Relaxed point defects in LuReC2 (P63/mmc)

Each is one defect in a periodic cell, named by the atoms that it adds and removes. Nearby atoms may have rearranged, and its site needn't be the most stable one. Unless it was free, the lattice is the bulk crystal's, which may come from another functional.

One interstitial H atom (C28HLu14Re14), relaxed in r2SCAN with the lattice free:
57
Lattice="6.2317 5.3968 0 1.5579 -8.0953 0 0 0 -10.9814" pbc="T T T"
H 1.558 0.889 -10.445
C 1.56 -4.502 -9.466
C 4.677 -4.506 -9.466
C 3.117 -1.813 -9.466
C 6.229 -1.808 -9.466
C 4.679 0.884 -9.466
C 6.226 3.586 -9.466
C 1.558 0.889 -9.319
Re 1.531 -6.29 -8.236
Re 3.119 -3.615 -8.248
Re 6.236 -3.603 -8.248
Re 1.558 -0.942 -8.236
Re 4.667 -0.91 -8.248
Re 3.144 1.804 -8.236
Re 6.232 1.788 -8.245
C 1.553 -4.506 -7.02
C 4.683 -4.505 -7.021
C 3.115 -1.818 -7.021
C 6.225 -1.804 -7.021
C 1.558 0.889 -7.022
C 4.679 0.892 -7.02
C 6.233 3.582 -7.02
Lu 3.117 -5.407 -5.499
Lu 1.558 -2.711 -5.492
Lu 4.674 -2.709 -5.497
Lu 3.117 -0.011 -5.499
Lu 6.23 -0.01 -5.492
Lu 4.676 2.689 -5.492
Lu 6.232 5.386 -5.499
C 1.559 -6.307 -3.975
C 3.116 -3.61 -3.974
C 6.233 -3.608 -3.974
C 1.558 -0.91 -3.975
C 4.673 -0.909 -3.974
C 3.116 1.788 -3.975
C 6.232 1.788 -3.972
Re 1.556 -4.507 -2.752
Re 4.671 -4.509 -2.752
Re 3.116 -1.806 -2.752
Re 6.235 -1.811 -2.752
Re 1.558 0.889 -2.758
Re 4.676 0.89 -2.752
Re 6.232 3.585 -2.752
C 1.564 -6.309 -1.532
C 3.113 -3.591 -1.542
C 6.219 -3.62 -1.542
C 1.558 -0.904 -1.532
C 4.691 -0.916 -1.542
C 3.112 1.785 -1.532
C 6.232 1.788 -1.533
Lu 3.116 -5.329 -0.064
Lu 7.722 -2.748 -0.064
Lu 3.184 -0.05 -0.064
Lu 1.547 -2.693 -0.003
Lu 4.674 -2.709 0
Lu 6.251 -0.009 -0.003
Lu 4.666 2.67 -0.003
